Relaxed structures from a DFT study of interstitial H in amorphous In-Ga oxide (In:Ga = 1:2)

They can include metastable forms and reference structures, such as a clean host or a free molecule. Learned potentials proposed many of the starting structures, and made any amorphous part.

A periodic cell (Ga48HIn24O108, charge +1), relaxed in r2SCAN:
181
Lattice="13.0356 0 0 0 13.0356 0 0 0 13.0356" pbc="T T T"
Ga 10.919 0.472 0.118
O 3.911 2.758 0.113
O 1.146 6.451 0.131
O 6.461 4.658 0.33
O 4.348 10.857 0.294
O 11.468 2.185 0.483
O 6.235 8.8 0.471
Ga 0.049 3.117 0.565
O 3.893 5.638 0.721
O 8.853 8.293 0.675
Ga 10.037 9.808 0.751
In 2.848 1.08 0.942
Ga 4.803 4.055 1.023
O 3.591 8.575 1.169
In 2.355 10.556 1.185
In 5.735 12.174 1.262
O 7.182 2.325 1.425
Ga 7.919 4.096 1.406
In 10.363 6.819 1.379
O 0.582 9.373 1.382
H 4.271 9.096 1.621
O 1.516 12.523 1.732
O 10.957 12.585 1.701
Ga 0.914 5.838 1.843
O 1.014 3.967 1.861
O 8.966 10.696 1.946
O 11.015 8.743 1.997
O 9.093 5.338 2.1
In 7.434 9.239 2.135
O 4.367 0.309 2.247
O 12.209 6.148 2.311
In 4.168 6.87 2.369
O 7.579 12.973 2.473
Ga 9.339 12.369 2.649
O 4.737 3.803 2.839
O 6.081 10.772 2.813
In 12.777 12.801 2.836
Ga 12.552 9.171 2.904
O 2.315 1.793 2.968
O 12.515 1.81 3.039
O 6.021 6.163 3.04
O 2.26 6.295 3.034
Ga 7.647 1.792 3.172
O 2.988 10.658 3.204
O 7.544 3.794 3.429
O 9.514 1.522 3.55
Ga 0.963 2.995 3.466
O 4.955 8.402 3.589
In 2.815 12.689 3.575
O 12.559 10.881 3.67
Ga 4.588 10.128 3.829
Ga 8.838 5.173 3.996
O 7.837 8.362 3.956
Ga 11.122 2.541 4.089
Ga 5.936 4.631 4.148
In 3.929 2.457 4.235
O 10.015 6.681 4.195
O 12.928 8.075 4.348
O 12.601 3.907 4.429
In 12.046 6.109 4.412
In 6.82 12.077 4.422
Ga 6.299 7.398 4.481
O 9.276 12.139 4.499
O 6.663 1.102 4.628
Ga 2.64 5.58 4.722
O 2.223 3.752 4.804
O 10.014 3.942 4.796
O 0.993 12.795 4.78
Ga 9.368 8.201 4.982
O 3.539 0.653 5.25
O 7.347 5.826 5.201
O 4.302 6.097 5.195
Ga 0.357 11.13 5.31
O 5.063 11.076 5.303
O 10.479 9.59 5.432
Ga 9.398 0.732 5.477
O 5.332 3.431 5.455
O 11.165 1.321 5.591
O 1.14 6.119 5.651
O 7.562 10.577 5.703
O 1.551 9.832 5.77
Ga 0.998 7.999 5.931
Ga 9.326 10.945 6.092
O 5.944 8.132 6.226
Ga 1.952 0.722 6.303
O 8.52 2.143 6.359
In 0.438 4.18 6.358
O 11.653 5.581 6.406
O 0.657 1.997 6.604
In 6.439 2.095 6.575
Ga 9.69 3.519 6.599
Ga 6.039 9.984 6.625
O 2.869 8.022 6.715
O 9.034 7.565 6.783
O 12.342 11.238 6.819
Ga 4.469 7.102 6.917
O 9.32 12.591 6.984
Ga 7.43 6.162 7.111
Ga 12.037 1.486 7.217
Ga 2.732 9.852 7.237
Ga 10.291 6.258 7.342
O 12.644 8.19 7.303
Ga 11.467 9.644 7.269
O 2.103 12.092 7.257
O 6.199 0.186 7.423
O 8.876 4.963 7.385
O 5.649 5.735 7.528
O 3.25 1.508 7.569
O 11.159 3.094 7.679
O 4.459 10.484 7.7
In 4.189 12.665 7.7
O 9.74 10.044 7.84
O 0.688 4.381 8.338
O 7.055 10.103 8.282
O 6.357 3.171 8.494
Ga 8.46 8.824 8.451
In 7.952 12.629 8.521
O 3.322 4.389 8.615
In 0.456 11.564 8.619
O 12.196 0.511 8.772
O 7.54 7.182 8.768
O 4.639 7.911 8.839
Ga 2.932 2.581 8.938
Ga 5.145 4.54 8.851
O 1.861 9.67 8.894
O 10.753 6.151 9.107
O 8.708 1.524 9.213
In 11.879 4.32 9.328
O 12.089 10.018 9.264
O 1.995 7.078 9.415
In 0.197 8.138 9.375
Ga 1.789 5.253 9.584
In 5.528 10.578 9.695
Ga 7.682 2.915 9.791
O 4.264 12.372 9.79
Ga 6.051 7.311 9.907
Ga 3.173 8.427 9.895
In 10.505 0.9 10.041
O 9.3 8.605 10.141
O 9.474 12.059 10.141
O 1.536 2.588 10.16
O 1.45 12.412 10.176
O 6.834 12.209 10.259
O 4.14 2.427 10.37
O 5.57 5.526 10.406
O 0.022 5.697 10.388
O 8.275 4.529 10.507
In 9.399 6.52 10.618
In 10.451 10.267 10.576
O 11.054 2.91 10.661
O 3.798 10.028 10.83
O 6.198 8.934 10.925
In 0.536 1 10.964
In 5.217 0.742 11.095
Ga 2.828 11.655 11.172
O 6.805 2.245 11.312
O 2.567 4.824 11.28
O 12.916 8.174 11.465
O 11.815 0.137 11.585
Ga 2.837 3.02 11.626
Ga 6.91 5.103 11.646
O 7.592 6.856 11.624
O 3.69 7.68 11.625
Ga 8.116 12.098 11.637
Ga 12.602 6.314 12.048
O 3.4 0.138 12.16
Ga 7.623 8.671 12.23
O 8.571 10.387 12.178
O 10.721 6.53 12.316
O 1.543 10.661 12.281
O 9.184 0.52 12.438
Ga 10.663 3.501 12.386
Ga 2.852 6.255 12.388
Ga 4.638 9.156 12.474
O 11.326 10.268 12.521
Ga 0.058 9.594 12.624
O 1.308 2.07 12.718
O 6.664 13.03 12.674
Ga 7.77 1.729 12.821
O 12.199 4.494 12.755
O 8.953 3.396 12.965

A periodic cell (Ga48HIn24O108, charge +1), relaxed in HSE06:
181
Lattice="13.0356 0 0 0 13.0356 0 0 0 13.0356" pbc="T T T"
Ga 10.92 0.454 0.117
O 3.916 2.766 0.121
O 1.14 6.434 0.135
O 6.473 4.647 0.319
O 4.314 10.865 0.285
O 11.474 2.16 0.485
O 6.231 8.838 0.462
Ga 0.027 3.132 0.584
O 3.903 5.649 0.73
O 8.844 8.291 0.692
Ga 10.045 9.786 0.731
In 2.856 1.098 0.955
Ga 4.812 4.065 1.023
O 3.594 8.584 1.176
In 2.339 10.574 1.192
In 5.717 12.155 1.253
O 7.181 2.307 1.424
Ga 7.93 4.078 1.394
In 10.368 6.814 1.375
O 0.582 9.375 1.371
H 4.269 9.107 1.625
O 1.516 12.541 1.736
O 10.968 12.588 1.71
O 0.981 3.978 1.883
Ga 0.897 5.843 1.852
O 8.972 10.695 1.907
O 11.024 8.738 1.981
O 9.095 5.339 2.086
In 7.449 9.243 2.128
O 4.362 0.297 2.227
O 12.204 6.172 2.332
In 4.148 6.881 2.376
O 7.581 12.954 2.466
Ga 9.343 12.352 2.639
O 4.749 3.784 2.832
O 6.083 10.759 2.792
In 12.785 12.808 2.837
Ga 12.552 9.175 2.895
O 2.312 1.814 2.966
O 2.252 6.298 3.031
O 12.508 1.807 3.063
O 5.984 6.159 3.054
Ga 7.654 1.77 3.161
O 3.003 10.693 3.191
O 7.556 3.792 3.405
O 9.509 1.528 3.548
Ga 0.941 3.001 3.479
O 4.935 8.402 3.589
In 2.825 12.716 3.573
O 12.583 10.886 3.656
Ga 4.588 10.131 3.817
O 7.826 8.352 3.942
Ga 8.844 5.174 3.983
Ga 11.109 2.539 4.097
Ga 5.958 4.609 4.121
O 10.008 6.683 4.195
In 3.884 2.511 4.251
O 12.929 8.091 4.349
O 12.585 3.916 4.442
In 12.038 6.133 4.421
In 6.834 12.052 4.4
Ga 6.286 7.397 4.474
O 9.275 12.136 4.485
O 6.768 1.062 4.668
Ga 2.609 5.6 4.727
O 2.202 3.775 4.799
O 10.002 3.941 4.796
O 1.009 12.795 4.77
Ga 9.352 8.197 4.983
O 3.526 0.699 5.238
O 7.345 5.826 5.191
O 4.263 6.1 5.215
Ga 0.379 11.133 5.294
O 5.079 11.075 5.281
O 5.359 3.409 5.427
O 10.456 9.592 5.42
Ga 9.348 0.744 5.458
O 11.123 1.325 5.588
O 1.113 6.133 5.652
O 7.557 10.56 5.683
O 1.567 9.844 5.776
Ga 0.993 8.016 5.936
Ga 9.307 10.951 6.084
O 5.916 8.134 6.207
Ga 1.954 0.735 6.303
O 8.517 2.157 6.388
In 0.4 4.2 6.367
O 11.646 5.608 6.405
O 0.645 2.002 6.568
In 6.444 2.098 6.582
Ga 9.691 3.522 6.597
Ga 6.033 9.982 6.612
O 2.846 8.024 6.733
O 9.051 7.567 6.788
O 12.348 11.242 6.786
Ga 4.451 7.101 6.898
O 9.247 12.599 6.96
Ga 7.42 6.143 7.104
Ga 12.029 1.495 7.18
Ga 11.458 9.667 7.234
Ga 2.736 9.854 7.249
O 12.649 8.231 7.31
O 2.091 12.117 7.269
O 8.873 4.966 7.372
Ga 10.285 6.247 7.366
O 6.167 0.234 7.483
O 5.638 5.742 7.531
O 3.229 1.504 7.595
O 11.175 3.108 7.659
O 4.455 10.512 7.69
O 9.74 10.061 7.815
In 4.172 12.68 7.759
O 0.699 4.354 8.34
O 7.033 10.042 8.26
Ga 8.474 8.811 8.414
O 6.371 3.19 8.506
In 7.952 12.7 8.535
O 3.328 4.384 8.649
In 0.415 11.644 8.592
O 12.163 0.489 8.705
O 7.541 7.174 8.744
O 4.614 7.905 8.823
Ga 5.151 4.549 8.861
O 1.892 9.678 8.912
Ga 2.928 2.584 8.962
O 10.754 6.084 9.121
O 8.738 1.538 9.244
In 11.892 4.28 9.338
O 12.097 10.083 9.254
O 1.953 7.082 9.449
In 0.243 8.263 9.356
Ga 1.771 5.253 9.602
In 5.55 10.558 9.686
Ga 7.684 2.916 9.814
Ga 6.048 7.321 9.848
O 4.285 12.354 9.826
Ga 3.175 8.409 9.904
In 10.551 0.895 10.03
O 9.371 8.581 10.063
O 1.553 2.546 10.206
O 9.503 12.075 10.152
O 6.862 12.168 10.238
O 1.447 12.386 10.177
O 4.152 2.415 10.38
O 5.595 5.556 10.401
O 8.275 4.523 10.536
O 0.041 5.566 10.451
In 9.442 6.531 10.631
In 10.446 10.265 10.554
O 11.039 2.898 10.663
O 3.824 10.017 10.827
O 6.208 8.9 10.904
In 5.205 0.732 11.116
In 0.637 0.947 11.09
Ga 2.836 11.63 11.173
O 6.817 2.183 11.307
O 2.602 4.829 11.283
O 12.947 8.165 11.431
O 11.845 0.163 11.591
Ga 2.861 3.033 11.631
Ga 6.925 5.147 11.649
O 3.666 7.688 11.642
Ga 8.127 12.076 11.626
O 7.664 6.86 11.65
Ga 12.609 6.306 12.039
O 3.345 0.156 12.15
O 8.581 10.351 12.132
Ga 7.611 8.662 12.236
O 10.752 6.587 12.323
O 1.544 10.656 12.285
Ga 10.659 3.462 12.39
Ga 2.849 6.252 12.402
O 9.174 0.471 12.48
Ga 4.62 9.159 12.481
O 11.328 10.238 12.495
Ga 0.064 9.577 12.609
O 6.646 12.986 12.662
Ga 7.77 1.697 12.827
O 1.311 2.095 12.77
O 12.14 4.501 12.812
O 8.956 3.35 12.976

A periodic cell (Ga48HIn24O108, charge +1), relaxed in r2SCAN:
181
Lattice="13.0356 0 0 0 13.0356 0 0 0 13.0356" pbc="T T T"
Ga 10.916 0.547 0.113
O 3.906 2.753 0.117
O 1.132 6.461 0.082
O 6.45 4.677 0.368
O 4.583 10.709 0.357
O 11.458 2.262 0.472
Ga 0.065 3.165 0.523
H 6.447 7.385 0.516
O 8.8 8.366 0.552
O 3.884 5.639 0.713
O 3.271 8.403 0.736
Ga 10.036 9.881 0.736
O 6.027 8.202 0.838
In 2.847 1.053 0.937
Ga 4.766 4.075 1.045
In 2.469 10.371 1.171
In 10.385 6.809 1.307
In 5.788 12.189 1.261
O 7.261 2.348 1.442
Ga 7.915 4.144 1.448
O 0.53 9.417 1.401
O 1.55 12.478 1.727
O 10.952 12.611 1.668
O 1.007 4.006 1.841
Ga 0.952 5.895 1.819
O 10.974 8.723 1.942
O 9.06 5.436 2.125
In 4.202 7.14 2.144
In 7.498 9.2 2.121
O 9.03 10.665 2.051
O 4.386 0.284 2.246
O 12.221 6.172 2.295
O 7.603 12.96 2.463
Ga 9.371 12.387 2.679
O 4.774 3.726 2.834
O 6.163 10.71 2.782
In 12.808 12.787 2.793
Ga 12.499 9.175 2.897
O 2.303 1.79 2.953
O 12.518 1.798 3.04
O 5.93 6.163 3.027
O 2.323 6.381 2.962
Ga 7.675 1.791 3.18
O 3.013 10.632 3.18
Ga 0.961 3.012 3.43
O 7.559 3.813 3.437
O 9.536 1.496 3.564
In 2.817 12.658 3.552
O 4.808 8.369 3.711
O 12.475 10.891 3.675
Ga 4.633 10.125 3.761
Ga 8.821 5.204 4.032
O 7.776 8.331 3.963
Ga 11.14 2.534 4.102
Ga 5.91 4.632 4.129
In 3.906 2.452 4.231
O 9.999 6.69 4.299
O 12.609 3.908 4.429
In 12.039 6.115 4.404
O 12.872 8.102 4.357
In 6.869 12.035 4.418
Ga 6.2 7.358 4.486
O 9.268 12.132 4.535
O 6.723 1.067 4.634
Ga 2.7 5.659 4.625
O 2.239 3.815 4.748
O 10.012 3.94 4.79
O 0.991 12.765 4.779
Ga 9.282 8.209 5.024
O 3.528 0.642 5.232
O 7.317 5.825 5.208
O 4.334 6.084 5.268
Ga 0.314 11.113 5.298
O 5.11 11.063 5.257
O 5.332 3.409 5.441
Ga 9.412 0.723 5.513
O 10.44 9.562 5.52
O 11.175 1.326 5.617
O 1.173 6.155 5.577
O 1.537 9.828 5.752
O 7.587 10.551 5.765
Ga 0.995 8.006 5.92
Ga 9.34 10.943 6.145
Ga 1.952 0.698 6.284
In 0.544 4.211 6.314
O 5.976 8.127 6.262
O 8.534 2.132 6.385
O 11.673 5.594 6.414
In 6.442 2.071 6.545
O 0.688 2.013 6.596
Ga 9.688 3.529 6.592
Ga 6.025 9.984 6.637
O 8.949 7.575 6.825
O 2.885 8.037 6.757
O 12.331 11.213 6.838
Ga 4.486 7.12 6.94
O 9.349 12.569 7.035
Ga 7.419 6.203 7.133
Ga 12.066 1.533 7.228
Ga 2.728 9.877 7.217
Ga 10.279 6.28 7.299
O 12.666 8.175 7.319
Ga 11.475 9.612 7.306
O 2.113 12.074 7.255
O 6.197 0.173 7.423
O 8.872 4.981 7.372
O 3.24 1.486 7.577
O 5.661 5.758 7.568
O 11.137 3.105 7.699
O 4.462 10.499 7.689
In 4.192 12.663 7.738
O 9.761 9.966 7.99
O 0.694 4.443 8.305
O 7.039 10.131 8.343
O 6.335 3.131 8.459
Ga 8.388 8.821 8.513
In 7.924 12.608 8.53
O 3.323 4.366 8.615
In 0.487 11.551 8.619
O 12.214 0.546 8.784
Ga 5.147 4.514 8.823
Ga 2.913 2.565 8.943
O 7.545 7.176 8.904
O 4.766 7.996 8.877
O 1.87 9.682 8.882
O 10.714 6.245 9.081
O 8.678 1.502 9.223
In 11.871 4.393 9.273
O 12.128 10.005 9.276
O 2.05 7.084 9.428
In 0.226 8.1 9.389
Ga 1.81 5.255 9.591
Ga 7.663 2.907 9.743
In 5.504 10.554 9.765
O 4.251 12.335 9.822
Ga 3.229 8.426 9.853
In 10.5 0.955 10.03
O 1.501 2.65 10.141
Ga 5.981 7.251 10.124
O 9.47 12.091 10.144
O 1.45 12.434 10.184
O 0.004 5.802 10.315
O 6.814 12.239 10.286
O 4.083 2.376 10.398
O 5.59 5.391 10.409
O 9.144 8.695 10.38
O 8.295 4.505 10.46
In 10.5 10.335 10.523
O 11.045 2.978 10.627
In 9.287 6.449 10.551
In 0.514 1.041 10.916
O 3.755 9.973 10.882
In 5.199 0.744 11.133
O 6.226 9.018 11.154
Ga 2.805 11.633 11.184
O 6.774 2.382 11.322
O 2.543 4.874 11.306
O 4.007 7.492 11.428
O 12.897 8.21 11.475
O 11.803 0.189 11.579
Ga 2.821 3.078 11.646
Ga 6.912 4.948 11.649
O 7.475 6.817 11.639
Ga 8.121 12.21 11.639
Ga 7.933 8.774 11.921
Ga 12.593 6.345 12.013
O 3.467 0.03 12.232
O 10.666 6.504 12.248
O 8.549 10.56 12.318
O 1.55 10.688 12.319
O 9.2 0.645 12.381
Ga 10.657 3.572 12.353
Ga 2.887 6.374 12.403
Ga 4.603 9.03 12.532
O 11.318 10.299 12.491
Ga 0.06 9.628 12.642
O 6.678 0.106 12.679
O 1.312 2.079 12.696
O 12.22 4.534 12.694
Ga 7.774 1.823 12.803
O 8.942 3.524 12.947

A periodic cell (Ga48HIn24O108, charge +1), relaxed in HSE06:
181
Lattice="13.0356 0 0 0 13.0356 0 0 0 13.0356" pbc="T T T"
Ga 10.919 0.536 0.118
O 3.89 2.767 0.124
O 1.126 6.443 0.09
O 4.56 10.727 0.333
O 6.459 4.651 0.354
O 11.475 2.244 0.475
Ga 0.064 3.17 0.515
H 6.442 7.423 0.489
O 8.801 8.368 0.549
O 3.9 5.652 0.711
Ga 10.045 9.859 0.723
O 6.037 8.241 0.811
O 3.279 8.438 0.807
In 2.852 1.062 0.941
Ga 4.767 4.08 1.042
In 2.457 10.383 1.194
In 10.391 6.804 1.312
In 5.773 12.176 1.254
O 7.275 2.328 1.443
Ga 7.93 4.123 1.432
O 0.522 9.429 1.402
O 1.546 12.499 1.738
O 10.96 12.619 1.683
O 0.976 4.005 1.849
Ga 0.936 5.888 1.827
O 10.978 8.716 1.94
O 9.032 10.662 2.017
O 9.069 5.425 2.108
In 7.508 9.201 2.112
O 4.379 0.274 2.225
In 4.177 7.137 2.163
O 12.216 6.181 2.309
O 7.607 12.944 2.468
Ga 9.373 12.366 2.676
O 4.784 3.714 2.825
O 6.166 10.703 2.76
In 12.813 12.789 2.804
O 2.303 1.813 2.944
Ga 12.496 9.182 2.899
O 5.903 6.163 3.032
O 2.313 6.362 2.963
O 12.513 1.788 3.076
Ga 7.684 1.771 3.178
O 3.03 10.671 3.18
Ga 0.941 3.012 3.435
O 7.57 3.811 3.416
O 9.534 1.496 3.578
In 2.822 12.688 3.55
O 4.808 8.374 3.703
Ga 4.638 10.128 3.749
O 12.49 10.896 3.678
O 7.778 8.327 3.947
Ga 8.829 5.197 4.018
Ga 11.132 2.529 4.121
Ga 5.931 4.617 4.101
In 3.872 2.499 4.239
O 9.995 6.687 4.285
O 12.596 3.917 4.437
In 12.033 6.132 4.409
O 12.875 8.108 4.358
In 6.878 12.019 4.402
Ga 6.199 7.361 4.474
O 9.274 12.123 4.53
Ga 2.676 5.667 4.637
O 6.788 1.04 4.662
O 2.217 3.827 4.747
O 10.001 3.934 4.798
O 1.004 12.764 4.777
Ga 9.277 8.199 5.021
O 3.513 0.687 5.218
O 7.317 5.825 5.189
O 5.127 11.061 5.238
O 4.303 6.087 5.278
Ga 0.329 11.119 5.299
O 5.353 3.397 5.414
Ga 9.383 0.723 5.502
O 10.422 9.557 5.521
O 11.144 1.333 5.634
O 1.156 6.163 5.585
O 1.54 9.833 5.766
O 7.58 10.546 5.752
Ga 0.987 8.015 5.931
Ga 9.323 10.939 6.143
O 5.96 8.13 6.243
Ga 1.954 0.71 6.287
In 0.512 4.224 6.318
O 8.525 2.129 6.408
O 11.67 5.621 6.409
In 6.44 2.078 6.546
O 0.68 2.018 6.577
Ga 9.682 3.516 6.597
Ga 6.02 9.983 6.627
O 8.955 7.56 6.818
O 2.873 8.041 6.766
O 12.339 11.211 6.832
Ga 4.476 7.122 6.92
O 9.299 12.565 7.021
Ga 7.419 6.194 7.111
Ga 12.066 1.541 7.22
Ga 2.729 9.873 7.228
Ga 10.267 6.258 7.31
O 12.668 8.199 7.335
Ga 11.47 9.624 7.297
O 2.105 12.097 7.267
O 8.862 4.973 7.356
O 6.172 0.217 7.469
O 3.233 1.484 7.593
O 5.663 5.775 7.566
O 11.148 3.12 7.69
O 4.454 10.52 7.676
In 4.18 12.673 7.779
O 9.757 9.964 7.975
O 0.699 4.421 8.305
O 7.013 10.083 8.328
O 6.344 3.158 8.47
Ga 8.394 8.819 8.504
In 7.924 12.677 8.539
O 3.334 4.368 8.64
In 0.476 11.576 8.611
O 12.206 0.539 8.76
Ga 5.156 4.538 8.83
O 7.559 7.173 8.883
O 4.743 7.988 8.871
O 1.87 9.691 8.889
Ga 2.925 2.571 8.955
O 10.696 6.187 9.088
O 8.703 1.524 9.243
In 11.883 4.372 9.282
O 12.12 10.035 9.279
O 2.031 7.09 9.427
In 0.257 8.17 9.384
Ga 1.797 5.263 9.588
Ga 7.657 2.91 9.764
In 5.518 10.548 9.759
O 4.272 12.33 9.842
Ga 3.23 8.412 9.872
In 10.528 0.952 10.023
Ga 6.02 7.281 10.052
O 9.492 12.105 10.146
O 1.513 2.611 10.151
O 1.444 12.402 10.198
O 0.006 5.764 10.325
O 6.838 12.21 10.268
O 4.091 2.367 10.407
O 5.597 5.45 10.406
O 9.161 8.684 10.361
O 8.276 4.507 10.489
In 10.489 10.339 10.523
O 11.041 2.971 10.624
In 9.323 6.441 10.577
O 3.774 9.976 10.869
In 0.557 1.009 10.958
In 5.199 0.734 11.144
O 6.234 8.978 11.115
Ga 2.817 11.621 11.198
O 6.783 2.305 11.313
O 2.537 4.858 11.298
O 3.925 7.521 11.468
O 12.934 8.208 11.462
O 11.816 0.212 11.582
Ga 2.824 3.066 11.641
O 7.535 6.823 11.65
Ga 8.13 12.198 11.631
Ga 6.909 5.013 11.654
Ga 7.939 8.766 11.905
Ga 12.601 6.341 12.003
O 3.447 0.053 12.222
O 10.694 6.539 12.261
O 8.567 10.542 12.277
O 1.566 10.68 12.336
O 9.198 0.612 12.411
Ga 10.663 3.533 12.355
Ga 2.869 6.336 12.404
O 11.325 10.278 12.478
Ga 4.568 9.029 12.554
Ga 0.071 9.622 12.638
O 6.674 0.065 12.675
O 1.314 2.082 12.705
O 12.197 4.529 12.702
Ga 7.776 1.794 12.806
O 8.955 3.484 12.95

A periodic cell (Ga48HIn24O108, charge +1), relaxed in r2SCAN:
181
Lattice="13.0356 0 0 0 13.0356 0 0 0 13.0356" pbc="T T T"
Ga 10.931 0.489 0.121
O 3.967 2.754 0.075
O 1.167 6.438 0.107
O 6.513 4.651 0.33
O 4.426 10.717 0.303
O 11.523 2.194 0.469
Ga 0.091 3.159 0.514
O 6.259 8.615 0.51
O 3.921 5.568 0.692
O 3.403 8.238 0.742
O 8.878 8.278 0.679
Ga 10.015 9.813 0.767
H 1.12 12.083 0.779
In 2.875 1.148 0.924
Ga 4.858 4.036 1.017
In 2.562 10.079 1.198
In 5.703 12.135 1.227
O 7.221 2.329 1.433
Ga 7.964 4.096 1.41
In 10.396 6.825 1.379
O 0.58 9.331 1.438
O 1.255 12.678 1.56
O 10.908 12.605 1.711
O 1.026 3.982 1.849
Ga 0.969 5.871 1.835
O 11.009 8.761 2.014
O 8.94 10.665 1.983
O 9.14 5.331 2.108
In 7.41 9.198 2.146
O 4.314 0.25 2.221
In 4.248 6.984 2.182
O 12.254 6.176 2.307
O 7.566 12.982 2.496
Ga 9.299 12.34 2.658
O 4.79 3.73 2.824
O 6.086 10.774 2.8
Ga 12.525 9.184 2.943
In 12.643 12.85 2.942
O 2.279 1.749 2.95
O 6 6.159 3.024
O 2.343 6.35 2.976
O 12.482 1.85 3.078
O 2.956 10.671 3.149
Ga 7.655 1.805 3.191
O 7.563 3.808 3.432
Ga 0.954 3.017 3.453
O 9.511 1.555 3.602
O 4.902 8.4 3.567
In 2.802 12.685 3.569
O 12.524 10.902 3.697
Ga 4.582 10.13 3.771
Ga 8.836 5.194 4.007
O 7.789 8.357 3.982
Ga 11.109 2.589 4.135
Ga 5.941 4.629 4.136
In 3.924 2.468 4.235
O 10.015 6.702 4.188
O 12.61 3.942 4.441
In 12.049 6.133 4.406
O 12.918 8.101 4.378
In 6.779 12.096 4.417
Ga 6.228 7.378 4.484
O 9.308 12.147 4.509
O 6.627 1.12 4.623
O 2.247 3.792 4.738
Ga 2.695 5.636 4.653
O 0.99 12.796 4.747
O 10.013 3.979 4.842
Ga 9.333 8.203 4.988
O 3.522 0.667 5.23
O 7.339 5.831 5.198
O 4.343 6.117 5.218
Ga 0.352 11.137 5.33
O 5.02 11.069 5.265
O 10.455 9.588 5.442
Ga 9.415 0.733 5.497
O 5.327 3.444 5.46
O 11.184 1.332 5.62
O 1.185 6.143 5.605
O 1.573 9.856 5.746
O 7.535 10.629 5.714
Ga 1.01 8.012 5.94
Ga 9.312 10.949 6.095
O 5.936 8.164 6.219
Ga 1.964 0.757 6.309
In 0.479 4.239 6.349
O 8.514 2.137 6.372
O 11.688 5.635 6.412
O 0.677 2.039 6.598
In 6.428 2.092 6.575
Ga 9.665 3.52 6.631
Ga 6.018 10.01 6.625
O 2.876 8.037 6.706
O 9.013 7.558 6.781
O 12.35 11.241 6.843
Ga 4.482 7.123 6.925
O 9.32 12.588 7.002
Ga 7.44 6.2 7.115
Ga 12.061 1.532 7.24
Ga 2.744 9.858 7.218
Ga 10.29 6.267 7.328
O 12.66 8.213 7.307
Ga 11.457 9.648 7.282
O 2.086 12.147 7.266
O 6.181 0.186 7.436
O 8.872 4.978 7.401
O 5.666 5.754 7.528
O 3.279 1.536 7.56
O 11.16 3.125 7.692
O 4.45 10.519 7.7
In 4.175 12.682 7.761
O 9.723 10.032 7.851
O 0.703 4.441 8.334
O 7.038 10.152 8.301
O 6.367 3.154 8.492
Ga 8.425 8.853 8.499
In 7.929 12.594 8.526
O 3.346 4.406 8.616
In 0.491 11.54 8.645
O 12.233 0.549 8.798
Ga 5.175 4.539 8.825
O 7.519 7.215 8.793
O 4.682 7.974 8.792
Ga 2.939 2.607 8.93
O 1.849 9.699 8.858
O 10.749 6.177 9.097
O 8.705 1.502 9.217
In 11.898 4.362 9.329
O 12.083 10.011 9.277
O 2.015 7.108 9.353
In 0.193 8.123 9.385
Ga 1.82 5.291 9.59
In 5.491 10.566 9.739
Ga 7.695 2.907 9.789
O 4.247 12.352 9.84
Ga 3.198 8.424 9.853
In 10.498 0.888 10.044
Ga 6.004 7.303 9.951
O 1.524 2.635 10.12
O 9.278 8.631 10.19
O 9.468 12.043 10.154
O 0.018 5.817 10.347
O 6.82 12.209 10.284
O 1.433 12.381 10.258
O 4.115 2.403 10.377
O 5.629 5.477 10.381
O 8.328 4.506 10.511
O 11.108 2.9 10.642
In 9.412 6.532 10.618
In 10.466 10.271 10.601
In 0.505 1.048 10.887
O 3.708 9.983 10.883
O 6.213 8.955 10.956
In 5.226 0.749 11.118
O 6.814 2.254 11.319
O 2.558 4.886 11.294
Ga 2.827 11.649 11.263
O 3.947 7.512 11.398
O 13.025 8.256 11.499
O 11.825 0.143 11.588
Ga 2.845 3.09 11.617
Ga 6.948 5.076 11.639
O 7.607 6.838 11.62
Ga 8.114 12.095 11.65
Ga 12.639 6.363 12.048
O 3.487 0.08 12.249
Ga 7.648 8.642 12.246
O 8.558 10.393 12.234
O 10.768 6.603 12.307
O 9.2 0.53 12.426
Ga 10.691 3.49 12.364
Ga 2.922 6.368 12.418
Ga 4.686 8.998 12.505
O 1.504 10.858 12.543
O 11.324 10.295 12.557
O 6.68 0.002 12.697
O 1.354 2.114 12.665
O 12.216 4.513 12.696
Ga 0.054 9.649 12.695
Ga 7.787 1.733 12.825
O 8.992 3.386 12.966
